Relaxed structures from a DFT study of 1,3-dimethylimidazol-2-ylidene adsorbed on hydroxylated anatase TiO2(001), with 4.7 terminal OH per nm²

They can include metastable forms and reference structures, such as a clean host or a free molecule. Learned potentials proposed many of the starting structures, and made any amorphous part.

A slab (C5H20N2O78Ti36), relaxed in r2SCAN+rVV10 with the first 63 atoms held:
141
Lattice="11.3252 0 0 0 11.3252 0 0 0 33" pbc="T T F"
H 8.209 0.358 5
H 1.219 0.565 5.51
H 5.074 3.08 5.616
O 7.602 0.597 5.709
H 11.316 2.146 5.725
O 0.296 0.587 5.818
O 3.492 0.589 5.821
H 3.692 1.567 5.768
H 7.426 2.144 5.76
O 11.254 3.138 5.788
O 4.137 3.077 5.883
O 7.269 3.125 5.881
O 0.017 5.879 6.621
O 3.733 5.895 6.627
O 7.56 5.909 6.598
O 11.28 9.149 6.622
O 3.805 9.166 6.598
O 7.571 9.197 6.658
Ti 11.31 4.165 7.205
Ti 3.755 10.856 7.22
Ti 7.536 10.867 7.233
Ti 3.772 4.221 7.28
Ti 7.527 4.213 7.252
Ti 11.322 10.812 7.269
Ti -0.001 7.499 7.414
Ti 3.772 7.538 7.405
Ti 7.549 7.511 7.417
O 9.453 11.131 7.65
O 5.666 11.151 7.643
O 1.909 3.917 7.657
O 9.411 4.004 7.693
O 5.644 4.198 7.778
O 5.663 7.532 7.775
O 9.434 7.519 7.785
O 1.884 7.566 7.78
O 1.871 10.9 7.752
O 3.765 3.738 9.233
O 7.541 3.722 9.218
O 11.323 3.737 9.187
O 7.551 11.246 9.197
O 11.315 11.25 9.237
O 3.781 11.277 9.204
O 3.774 7.502 9.328
O 7.546 7.479 9.333
O 11.324 7.494 9.337
Ti 1.874 3.714 9.639
Ti 9.431 3.734 9.633
Ti 5.655 11.305 9.639
Ti 9.438 11.298 9.65
Ti 5.659 3.75 9.663
Ti 1.887 7.501 9.727
Ti 5.658 7.518 9.728
Ti 9.437 7.51 9.728
Ti 1.89 11.271 9.658
O 1.877 1.839 10.058
O 5.665 1.846 10.059
O 9.434 1.844 10.06
O 1.883 5.615 10.093
O 5.657 5.631 10.125
O 9.435 5.617 10.103
O 1.894 9.389 10.119
O 5.66 9.404 10.093
O 9.427 9.398 10.096
O 5.618 11.285 11.617
O 9.463 11.295 11.642
O 1.929 3.72 11.651
O 5.664 3.722 11.688
O 9.366 3.725 11.655
O 1.853 7.507 11.685
O 5.674 7.524 11.698
O 9.449 7.504 11.696
O 1.873 11.297 11.664
Ti 5.654 9.412 12.033
Ti 5.642 1.836 12.073
Ti 1.887 1.863 12.088
Ti 9.413 1.868 12.067
Ti 1.891 5.602 12.081
Ti 5.67 5.594 12.109
Ti 9.429 5.594 12.115
Ti 1.812 9.412 12.06
Ti 9.504 9.411 12.051
O 3.748 9.388 12.437
O 7.563 9.432 12.421
O 3.76 1.814 12.527
O 7.532 1.751 12.465
O 11.311 1.884 12.482
O 11.322 5.523 12.492
O 3.796 5.664 12.5
O 11.321 9.402 12.456
O 7.534 5.647 12.557
O 5.672 1.607 14.012
O 1.916 5.838 13.987
O 9.46 9.37 14.034
O 5.66 9.46 13.98
O 1.874 1.848 14.101
O 9.381 1.862 14.05
O 5.635 5.701 14.122
O 9.442 5.711 14.072
O 1.85 9.44 14.057
Ti 3.76 9.415 14.315
Ti 7.558 9.405 14.3
Ti 7.55 1.423 14.444
Ti 11.314 1.596 14.438
Ti 3.789 1.466 14.513
Ti 0.024 5.912 14.466
Ti 7.548 6.015 14.543
Ti 3.784 6.053 14.473
Ti 11.32 9.389 14.572
O 11.249 11.253 14.831
O 0.009 7.599 14.935
O 3.794 7.746 15.067
O 7.507 7.74 15.056
O 3.766 11.089 15.077
O 7.601 11.08 15.068
O 3.45 4.975 15.945
O 3.977 2.446 15.99
O 7.337 2.497 15.951
H 3.834 3.435 16.044
O 0.29 4.992 15.989
O 11.089 2.5 16.081
H 0.119 4.015 16.11
H 7.595 4.096 16.09
O 7.616 5.087 16.051
H 2.5 4.963 16.165
H 6.426 2.465 16.286
H 1.894 11.185 16.273
H 10.195 2.469 16.442
H 9.295 7.737 16.375
C 11.314 9.455 16.863
C 1.608 0.004 17.305
H 10.28 6.617 17.329
C 9.728 7.556 17.349
H 1.149 0.986 17.418
N 10.611 8.657 17.71
N 0.675 10.283 17.694
H 2.5 11.26 17.925
H 8.925 7.5 18.083
C 10.853 8.982 19.023
C 0.41 10.009 19.013
H 10.38 8.46 19.835
H 0.871 10.559 19.814

A slab (C5H20N2O78Ti36), relaxed in r2SCAN+rVV10 with the first 63 atoms held:
141
Lattice="11.3252 0 0 0 11.3252 0 0 0 33" pbc="T T F"
H 8.209 0.358 5
H 1.219 0.565 5.51
H 5.074 3.08 5.616
O 7.602 0.597 5.709
H 11.316 2.146 5.725
O 0.296 0.587 5.818
O 3.492 0.589 5.821
H 3.692 1.567 5.768
H 7.426 2.144 5.76
O 11.254 3.138 5.788
O 4.137 3.077 5.883
O 7.269 3.125 5.881
O 0.017 5.879 6.621
O 3.733 5.895 6.627
O 7.56 5.909 6.598
O 11.28 9.149 6.622
O 3.805 9.166 6.598
O 7.571 9.197 6.658
Ti 11.31 4.165 7.205
Ti 3.755 10.856 7.22
Ti 7.536 10.867 7.233
Ti 3.772 4.221 7.28
Ti 7.527 4.213 7.252
Ti 11.322 10.812 7.269
Ti -0.001 7.499 7.414
Ti 3.772 7.538 7.405
Ti 7.549 7.511 7.417
O 9.453 11.131 7.65
O 5.666 11.151 7.643
O 1.909 3.917 7.657
O 9.411 4.004 7.693
O 5.644 4.198 7.778
O 5.663 7.532 7.775
O 9.434 7.519 7.785
O 1.884 7.566 7.78
O 1.871 10.9 7.752
O 3.765 3.738 9.233
O 7.541 3.722 9.218
O 11.323 3.737 9.187
O 7.551 11.246 9.197
O 11.315 11.25 9.237
O 3.781 11.277 9.204
O 3.774 7.502 9.328
O 7.546 7.479 9.333
O 11.324 7.494 9.337
Ti 1.874 3.714 9.639
Ti 9.431 3.734 9.633
Ti 5.655 11.305 9.639
Ti 9.438 11.298 9.65
Ti 5.659 3.75 9.663
Ti 1.887 7.501 9.727
Ti 5.658 7.518 9.728
Ti 9.437 7.51 9.728
Ti 1.89 11.271 9.658
O 1.877 1.839 10.058
O 5.665 1.846 10.059
O 9.434 1.844 10.06
O 1.883 5.615 10.093
O 5.657 5.631 10.125
O 9.435 5.617 10.103
O 1.894 9.389 10.119
O 5.66 9.404 10.093
O 9.427 9.398 10.096
O 1.925 3.716 11.649
O 5.672 11.291 11.628
O 9.444 11.299 11.646
O 5.668 3.726 11.691
O 9.374 3.724 11.653
O 1.859 7.494 11.704
O 5.643 7.534 11.681
O 9.466 7.505 11.695
O 1.857 11.286 11.651
Ti 5.654 9.42 12.032
Ti 1.896 1.842 12.074
Ti 5.652 1.852 12.085
Ti 9.429 1.874 12.072
Ti 1.877 5.578 12.1
Ti 5.668 5.614 12.097
Ti 9.423 5.598 12.106
Ti 1.806 9.399 12.061
Ti 9.501 9.416 12.051
O 3.748 9.434 12.432
O 7.563 9.378 12.424
O 3.787 1.785 12.497
O 7.55 1.775 12.511
O 11.305 1.885 12.472
O -0.001 5.527 12.521
O 3.771 5.648 12.502
O 7.538 5.657 12.515
O 11.317 9.401 12.452
O 1.895 1.748 14.003
O 5.651 5.895 14.027
O 5.656 9.435 13.983
O 9.458 9.43 14.037
O 5.66 1.716 14.06
O 9.418 1.893 14.112
O 1.921 5.659 14.095
O 9.4 5.701 14.056
O 1.848 9.406 14.05
Ti 3.756 9.433 14.308
Ti 7.557 9.394 14.301
Ti 11.319 1.585 14.439
Ti 3.762 1.452 14.502
Ti 7.547 1.463 14.469
Ti 11.298 5.879 14.503
Ti 3.767 6.056 14.451
Ti 7.541 6.053 14.515
Ti 11.316 9.382 14.574
O 11.302 11.24 14.834
O 11.308 7.584 14.91
O 3.766 7.746 15.038
O 7.542 11.105 15.023
O 7.561 7.762 15.099
O 3.756 11.086 15.099
O 3.685 2.452 15.982
O 7.409 2.454 16.048
H 3.755 3.448 16.022
O 4.048 5.008 15.968
O 7.378 5.048 15.974
O 11.266 4.998 16.044
O 0.327 2.464 16.065
H 7.502 4.064 16.051
H 0.012 4.012 16.166
H 4.98 5.052 16.24
H 1.263 2.444 16.32
H 9.352 11.152 16.306
H 2.005 7.735 16.367
H 6.562 2.318 16.494
C 0.001 9.453 16.863
C 9.716 0.014 17.307
H 10.211 0.985 17.338
H 1.053 6.62 17.361
C 1.595 7.565 17.354
N 0.708 8.662 17.713
N 10.643 10.287 17.692
H 8.871 0.004 17.994
H 2.414 7.534 18.072
C 0.473 8.994 19.024
C 10.916 10.021 19.011
H 0.952 8.479 19.837
H 10.461 10.576 19.811

A slab (C5H20N2O78Ti36), relaxed in r2SCAN+rVV10 with the first 63 atoms held:
141
Lattice="11.3252 0 0 0 11.3252 0 0 0 33" pbc="T T F"
H 8.209 0.358 5
H 1.219 0.565 5.51
H 5.074 3.08 5.616
O 7.602 0.597 5.709
H 11.316 2.146 5.725
O 0.296 0.587 5.818
O 3.492 0.589 5.821
H 3.692 1.567 5.768
H 7.426 2.144 5.76
O 11.254 3.138 5.788
O 4.137 3.077 5.883
O 7.269 3.125 5.881
O 0.017 5.879 6.621
O 3.733 5.895 6.627
O 7.56 5.909 6.598
O 11.28 9.149 6.622
O 3.805 9.166 6.598
O 7.571 9.197 6.658
Ti 11.31 4.165 7.205
Ti 3.755 10.856 7.22
Ti 7.536 10.867 7.233
Ti 3.772 4.221 7.28
Ti 7.527 4.213 7.252
Ti 11.322 10.812 7.269
Ti -0.001 7.499 7.414
Ti 3.772 7.538 7.405
Ti 7.549 7.511 7.417
O 9.453 11.131 7.65
O 5.666 11.151 7.643
O 1.909 3.917 7.657
O 9.411 4.004 7.693
O 5.644 4.198 7.778
O 5.663 7.532 7.775
O 9.434 7.519 7.785
O 1.884 7.566 7.78
O 1.871 10.9 7.752
O 3.765 3.738 9.233
O 7.541 3.722 9.218
O 11.323 3.737 9.187
O 7.551 11.246 9.197
O 11.315 11.25 9.237
O 3.781 11.277 9.204
O 3.774 7.502 9.328
O 7.546 7.479 9.333
O 11.324 7.494 9.337
Ti 1.874 3.714 9.639
Ti 9.431 3.734 9.633
Ti 5.655 11.305 9.639
Ti 9.438 11.298 9.65
Ti 5.659 3.75 9.663
Ti 1.887 7.501 9.727
Ti 5.658 7.518 9.728
Ti 9.437 7.51 9.728
Ti 1.89 11.271 9.658
O 1.877 1.839 10.058
O 5.665 1.846 10.059
O 9.434 1.844 10.06
O 1.883 5.615 10.093
O 5.657 5.631 10.125
O 9.435 5.617 10.103
O 1.894 9.389 10.119
O 5.66 9.404 10.093
O 9.427 9.398 10.096
O 5.646 11.29 11.614
O 9.415 11.297 11.644
O 1.867 3.722 11.667
O 5.609 3.719 11.673
O 9.495 3.725 11.655
O 1.876 7.517 11.675
O 5.699 7.515 11.71
O 9.405 7.505 11.695
O 1.904 11.287 11.657
Ti 1.886 9.411 12.044
Ti 5.637 1.832 12.07
Ti 1.88 1.861 12.083
Ti 9.439 1.872 12.071
Ti 1.886 5.613 12.086
Ti 5.669 5.581 12.107
Ti 9.443 5.597 12.115
Ti 5.727 9.412 12.053
Ti 9.358 9.412 12.053
O 3.793 9.388 12.442
O 11.302 9.409 12.426
O 0 1.753 12.513
O 3.74 1.824 12.518
O 7.55 1.877 12.452
O 7.547 5.525 12.528
O 0.009 5.631 12.517
O 3.779 5.664 12.5
O 7.542 9.436 12.455
O 5.653 1.557 13.973
O 1.907 5.938 13.999
O 1.88 9.415 13.994
O 9.403 9.366 14.035
O 5.691 9.528 14.049
O 1.863 1.808 14.104
O 9.439 1.895 14.068
O 5.62 5.607 14.106
O 9.47 5.743 14.068
Ti 3.782 9.422 14.319
Ti 11.302 9.414 14.302
Ti 7.563 1.557 14.41
Ti 0.007 1.477 14.484
Ti 3.77 1.458 14.498
Ti 7.551 5.889 14.511
Ti 0.025 6.059 14.494
Ti 3.789 6.056 14.466
Ti 7.537 9.409 14.578
O 7.481 7.596 14.868
O 7.693 11.237 14.929
O 11.273 11.12 15.034
O 3.844 7.749 15.064
O 0.014 7.766 15.082
O 3.69 11.092 15.086
O 4.061 2.47 15.949
O 7.147 2.545 15.939
O 3.431 4.968 15.927
O 11.249 2.503 16.045
H 3.856 3.448 16.012
H 0.134 4.069 16.03
O 0.247 5.059 15.955
H 6.186 2.583 16.099
O 7.629 5.056 16.087
H 7.52 4.071 16.158
H 2.486 4.971 16.162
H 9.484 7.746 16.308
H 5.744 11.225 16.251
H 10.448 2.39 16.57
C 7.487 9.377 16.872
C 9.185 7.58 17.333
C 5.772 11.154 17.329
H 8.774 6.576 17.425
H 6.079 0.787 17.746
N 8.188 8.571 17.71
N 6.723 10.125 17.71
H 4.778 10.895 17.692
H 10.059 7.695 17.974
C 7.867 8.807 19.025
C 6.935 9.788 19.026
H 8.33 8.265 19.83
H 6.409 10.27 19.83

A slab (C5H20N2O78Ti36), relaxed in r2SCAN+rVV10 with the first 63 atoms held:
141
Lattice="11.3252 0 0 0 11.3252 0 0 0 33" pbc="T T F"
H 8.209 0.358 5
H 1.219 0.565 5.51
H 5.074 3.08 5.616
O 7.602 0.597 5.709
H 11.316 2.146 5.725
O 0.296 0.587 5.818
O 3.492 0.589 5.821
H 3.692 1.567 5.768
H 7.426 2.144 5.76
O 11.254 3.138 5.788
O 4.137 3.077 5.883
O 7.269 3.125 5.881
O 0.017 5.879 6.621
O 3.733 5.895 6.627
O 7.56 5.909 6.598
O 11.28 9.149 6.622
O 3.805 9.166 6.598
O 7.571 9.197 6.658
Ti 11.31 4.165 7.205
Ti 3.755 10.856 7.22
Ti 7.536 10.867 7.233
Ti 3.772 4.221 7.28
Ti 7.527 4.213 7.252
Ti 11.322 10.812 7.269
Ti -0.001 7.499 7.414
Ti 3.772 7.538 7.405
Ti 7.549 7.511 7.417
O 9.453 11.131 7.65
O 5.666 11.151 7.643
O 1.909 3.917 7.657
O 9.411 4.004 7.693
O 5.644 4.198 7.778
O 5.663 7.532 7.775
O 9.434 7.519 7.785
O 1.884 7.566 7.78
O 1.871 10.9 7.752
O 3.765 3.738 9.233
O 7.541 3.722 9.218
O 11.323 3.737 9.187
O 7.551 11.246 9.197
O 11.315 11.25 9.237
O 3.781 11.277 9.204
O 3.774 7.502 9.328
O 7.546 7.479 9.333
O 11.324 7.494 9.337
Ti 1.874 3.714 9.639
Ti 9.431 3.734 9.633
Ti 5.655 11.305 9.639
Ti 9.438 11.298 9.65
Ti 5.659 3.75 9.663
Ti 1.887 7.501 9.727
Ti 5.658 7.518 9.728
Ti 9.437 7.51 9.728
Ti 1.89 11.271 9.658
O 1.877 1.839 10.058
O 5.665 1.846 10.059
O 9.434 1.844 10.06
O 1.883 5.615 10.093
O 5.657 5.631 10.125
O 9.435 5.617 10.103
O 1.894 9.389 10.119
O 5.66 9.404 10.093
O 9.427 9.398 10.096
O 5.629 11.305 11.646
O 9.397 11.29 11.634
O 1.849 3.719 11.669
O 5.64 3.733 11.699
O 9.475 3.722 11.685
O 1.906 7.496 11.712
O 5.659 7.524 11.684
O 9.415 7.502 11.707
O 1.937 11.296 11.663
Ti 9.4 1.84 12.036
Ti 1.91 9.407 12.009
Ti 5.65 9.418 12.002
Ti 9.415 9.406 11.997
Ti 1.912 1.845 12.054
Ti 5.631 1.854 12.073
Ti 1.912 5.591 12.056
Ti 5.659 5.619 12.082
Ti 9.415 5.591 12.073
O 3.78 9.405 12.439
O 7.536 9.411 12.427
O 11.321 9.429 12.387
O 0.007 1.72 12.492
O 7.526 1.81 12.504
O 0.015 5.699 12.542
O 3.754 1.84 12.601
O 3.753 5.623 12.562
O 7.559 5.603 12.559
O 9.425 1.697 14.016
O 5.656 5.995 14.031
O 1.877 9.446 13.995
O 5.657 9.398 14.019
O 9.439 9.426 13.995
O 5.684 1.724 14.12
O 9.459 5.69 14.139
O 1.825 1.831 14.165
O 1.88 5.642 14.205
Ti 0 9.432 14.24
Ti 3.773 9.429 14.325
Ti 7.537 9.394 14.304
Ti 0.003 1.438 14.362
Ti 7.542 1.417 14.431
Ti 0.002 6.047 14.402
Ti 3.769 6.073 14.483
Ti 7.531 6.053 14.486
Ti 3.77 1.476 14.56
O 0.021 7.712 14.981
O 11.318 11.123 15.01
O 7.613 7.745 15.106
O 3.692 7.754 15.091
O 3.748 11.095 15.107
O 7.544 11.087 15.065
O 7.881 2.452 16.024
H 3.956 3.442 16.033
H 7.547 4.058 15.993
O 4.193 5.016 15.973
O 7.326 5.023 15.97
O 3.815 2.456 16.057
H 9.796 2.492 16.096
O 10.781 2.539 16.053
H 11.003 3.5 16.134
H 5.158 5.04 16.113
O 11.217 5.106 16.233
H 9.762 7.73 16.645
H 7.339 2.151 16.763
H 1.942 3.807 16.89
H 8.804 6.372 17.257
C 0.124 5.566 17.403
C 9.53 7.14 17.528
C 2.014 4.054 17.945
H 3.034 4.371 18.142
N 10.739 6.515 18.051
N 1.095 5.14 18.24
H 9.118 7.778 18.306
H 1.759 3.175 18.537
C 11.286 6.698 19.305
C 1.003 5.843 19.425
H 10.889 7.427 19.988
H 1.695 5.679 20.231

A slab (C5H20N2O78Ti36), relaxed in r2SCAN+rVV10 with the first 63 atoms held:
141
Lattice="11.3252 0 0 0 11.3252 0 0 0 33" pbc="T T F"
H 8.209 0.358 5
H 1.219 0.565 5.51
H 5.074 3.08 5.616
O 7.602 0.597 5.709
H 11.316 2.146 5.725
O 0.296 0.587 5.818
O 3.492 0.589 5.821
H 3.692 1.567 5.768
H 7.426 2.144 5.76
O 11.254 3.138 5.788
O 4.137 3.077 5.883
O 7.269 3.125 5.881
O 0.017 5.879 6.621
O 3.733 5.895 6.627
O 7.56 5.909 6.598
O 11.28 9.149 6.622
O 3.805 9.166 6.598
O 7.571 9.197 6.658
Ti 11.31 4.165 7.205
Ti 3.755 10.856 7.22
Ti 7.536 10.867 7.233
Ti 3.772 4.221 7.28
Ti 7.527 4.213 7.252
Ti 11.322 10.812 7.269
Ti -0.001 7.499 7.414
Ti 3.772 7.538 7.405
Ti 7.549 7.511 7.417
O 9.453 11.131 7.65
O 5.666 11.151 7.643
O 1.909 3.917 7.657
O 9.411 4.004 7.693
O 5.644 4.198 7.778
O 5.663 7.532 7.775
O 9.434 7.519 7.785
O 1.884 7.566 7.78
O 1.871 10.9 7.752
O 3.765 3.738 9.233
O 7.541 3.722 9.218
O 11.323 3.737 9.187
O 7.551 11.246 9.197
O 11.315 11.25 9.237
O 3.781 11.277 9.204
O 3.774 7.502 9.328
O 7.546 7.479 9.333
O 11.324 7.494 9.337
Ti 1.874 3.714 9.639
Ti 9.431 3.734 9.633
Ti 5.655 11.305 9.639
Ti 9.438 11.298 9.65
Ti 5.659 3.75 9.663
Ti 1.887 7.501 9.727
Ti 5.658 7.518 9.728
Ti 9.437 7.51 9.728
Ti 1.89 11.271 9.658
O 1.877 1.839 10.058
O 5.665 1.846 10.059
O 9.434 1.844 10.06
O 1.883 5.615 10.093
O 5.657 5.631 10.125
O 9.435 5.617 10.103
O 1.894 9.389 10.119
O 5.66 9.404 10.093
O 9.427 9.398 10.096
O 5.648 11.282 11.598
O 9.443 11.296 11.634
O 1.885 3.727 11.677
O 5.667 3.728 11.692
O 9.413 3.729 11.681
O 1.864 7.514 11.668
O 5.669 7.517 11.698
O 9.438 7.51 11.689
O 1.883 11.293 11.652
Ti 1.87 9.412 12.045
Ti 5.661 9.409 12.031
Ti 9.446 9.414 12.036
Ti 5.661 1.825 12.069
Ti 1.864 1.851 12.116
Ti 9.448 1.857 12.104
Ti 1.865 5.607 12.086
Ti 5.674 5.587 12.117
Ti 9.428 5.595 12.122
O 3.769 9.42 12.437
O 7.55 9.433 12.428
O 7.542 1.833 12.51
O 3.777 1.859 12.523
O 11.315 1.874 12.546
O 3.778 5.647 12.52
O 11.313 5.602 12.538
O 11.322 9.437 12.451
O 7.537 5.634 12.584
O 5.666 1.327 13.95
O 1.888 6.035 13.981
O 1.886 9.35 14
O 5.66 9.412 13.981
O 9.435 9.367 13.986
O 1.913 1.562 14.057
O 9.39 1.574 14.066
O 5.627 5.739 14.13
O 9.447 5.839 14.083
Ti 7.551 9.37 14.347
Ti 3.772 9.38 14.351
Ti 11.32 9.393 14.396
Ti 3.791 1.341 14.458
Ti 7.537 1.328 14.456
Ti 0.003 6.076 14.512
Ti 3.77 6.073 14.451
Ti 11.312 1.395 14.569
Ti 7.555 6.028 14.573
O 3.82 7.732 15.149
O 7.518 7.735 15.147
O 11.31 7.747 15.206
O 0.009 10.981 15.239
O 3.74 10.998 15.187
O 7.574 10.995 15.165
O 7.139 2.487 15.838
H 0.098 3.912 15.824
O 3.332 4.891 15.837
O 4.089 2.443 15.85
O 11.317 2.469 15.872
H 3.835 3.414 15.868
H 2.357 4.812 15.864
O 0.279 4.933 15.862
H 6.174 2.527 15.983
H 7.54 4.039 16.035
O 7.604 5.03 16.033
H 2.714 0.448 17.226
H 1.005 0.87 17.431
H 0.568 3.25 17.781
C 1.973 0.833 17.925
H 2.495 6.301 17.948
H 0.825 5.728 18.028
C 1.565 3.261 18.193
N 2.346 2.189 18.311
C 1.789 5.711 18.531
N 2.261 4.333 18.576
H 1.927 0.203 18.813
C 3.578 2.586 18.772
H 4.389 1.89 18.89
C 3.526 3.932 18.939
H 4.281 4.64 19.232
H 1.708 6.103 19.544

A slab (C5H20N2O78Ti36), relaxed in r2SCAN+rVV10 with the first 63 atoms held:
141
Lattice="11.3252 0 0 0 11.3252 0 0 0 33" pbc="T T F"
H 8.209 0.358 5
H 1.219 0.565 5.51
H 5.074 3.08 5.616
O 7.602 0.597 5.709
H 11.316 2.146 5.725
O 0.296 0.587 5.818
O 3.492 0.589 5.821
H 3.692 1.567 5.768
H 7.426 2.144 5.76
O 11.254 3.138 5.788
O 4.137 3.077 5.883
O 7.269 3.125 5.881
O 0.017 5.879 6.621
O 3.733 5.895 6.627
O 7.56 5.909 6.598
O 11.28 9.149 6.622
O 3.805 9.166 6.598
O 7.571 9.197 6.658
Ti 11.31 4.165 7.205
Ti 3.755 10.856 7.22
Ti 7.536 10.867 7.233
Ti 3.772 4.221 7.28
Ti 7.527 4.213 7.252
Ti 11.322 10.812 7.269
Ti -0.001 7.499 7.414
Ti 3.772 7.538 7.405
Ti 7.549 7.511 7.417
O 9.453 11.131 7.65
O 5.666 11.151 7.643
O 1.909 3.917 7.657
O 9.411 4.004 7.693
O 5.644 4.198 7.778
O 5.663 7.532 7.775
O 9.434 7.519 7.785
O 1.884 7.566 7.78
O 1.871 10.9 7.752
O 3.765 3.738 9.233
O 7.541 3.722 9.218
O 11.323 3.737 9.187
O 7.551 11.246 9.197
O 11.315 11.25 9.237
O 3.781 11.277 9.204
O 3.774 7.502 9.328
O 7.546 7.479 9.333
O 11.324 7.494 9.337
Ti 1.874 3.714 9.639
Ti 9.431 3.734 9.633
Ti 5.655 11.305 9.639
Ti 9.438 11.298 9.65
Ti 5.659 3.75 9.663
Ti 1.887 7.501 9.727
Ti 5.658 7.518 9.728
Ti 9.437 7.51 9.728
Ti 1.89 11.271 9.658
O 1.877 1.839 10.058
O 5.665 1.846 10.059
O 9.434 1.844 10.06
O 1.883 5.615 10.093
O 5.657 5.631 10.125
O 9.435 5.617 10.103
O 1.894 9.389 10.119
O 5.66 9.404 10.093
O 9.427 9.398 10.096
O 5.667 11.299 11.629
O 9.417 11.28 11.602
O 1.887 3.727 11.675
O 5.636 3.732 11.693
O 9.445 3.726 11.682
O 1.881 7.515 11.668
O 5.664 7.518 11.694
O 9.434 7.504 11.693
O 1.887 11.294 11.655
Ti 1.886 9.417 12.035
Ti 5.664 9.418 12.028
Ti 9.428 9.403 12.029
Ti 5.676 1.847 12.122
Ti 9.407 1.832 12.074
Ti 1.882 1.862 12.105
Ti 1.882 5.615 12.091
Ti 5.663 5.595 12.123
Ti 9.436 5.579 12.126
O 3.772 9.431 12.431
O 7.547 9.424 12.423
O 11.322 9.424 12.428
O 11.321 1.838 12.519
O 7.548 1.906 12.515
O 0.002 5.606 12.547
O 3.773 5.635 12.537
O 3.756 1.838 12.563
O 7.542 5.612 12.586
O 9.445 1.31 13.941
O 5.666 1.53 14.046
O 1.894 6.061 13.992
O 1.887 9.371 13.993
O 5.657 9.384 13.977
O 9.436 9.386 13.982
O 1.844 1.638 14.095
O 5.624 5.81 14.118
O 9.461 5.803 14.094
Ti 11.323 9.382 14.345
Ti 3.774 9.412 14.351
Ti 7.542 9.359 14.352
Ti 7.574 1.345 14.531
Ti 3.775 1.404 14.52
Ti 11.294 1.351 14.456
Ti 0.016 6.074 14.515
Ti 3.767 6.109 14.489
Ti 7.554 6 14.565
O 7.567 7.714 15.172
O 3.808 7.78 15.169
O 11.286 7.765 15.182
O 7.533 10.931 15.216
O 0.019 11.008 15.176
O 3.77 11.03 15.186
O 7.834 2.382 15.849
O 10.849 2.525 15.815
O 3.83 2.453 15.94
H 9.877 2.585 15.938
H 0.038 4.027 15.942
O 0.311 4.987 15.907
O 3.385 4.982 15.904
H 3.741 3.448 15.978
H 7.64 3.928 15.98
O 7.559 4.935 15.969
H 2.426 4.958 16.091
H 9.464 8.443 16.903
H 10.067 10.075 17.255
H 4.666 0.711 17.427
H 6.133 1.693 17.461
C 9.473 9.247 17.638
H 8.351 0.523 17.766
H 7.059 7.835 17.806
N 8.106 9.709 17.844
C 6.989 8.905 17.89
C 7.717 10.984 17.885
C 5.582 0.908 17.976
H 4.859 9.517 17.999
C 5.913 9.731 17.974
N 6.392 11.02 17.98
H 9.892 8.883 18.575
H 5.352 1.206 18.998
